Relaxed crystal structures

Zr2RhGe2 (C2/m), relaxed in r2SCAN:
{"group": "C2/m", "cell": {"a": 10.248, "b": 4.044, "c": 9.667, "beta": 117.75}, "sites": [["Zr", "4i", 0.0039, 0, 0.1778], ["Zr", "4i", 0.1839, 0, 0.6033], ["Rh", "4i", 0.2822, 0, 0.1382], ["Ge", "4i", 0.3625, 0, 0.9288], ["Ge", "4i", 0.472, 0, 0.6188]]}

Zr3Ge2 (P4/mbm), relaxed in r2SCAN:
{"group": "P4/mbm", "cell": {"a": 7.212, "c": 3.747}, "sites": [["Zr", "2a", 0, 0, 0], ["Zr", "4h", 0.171, 0.671, 0.5], ["Ge", "4g", 0.3712, 0.8712, 0]]}
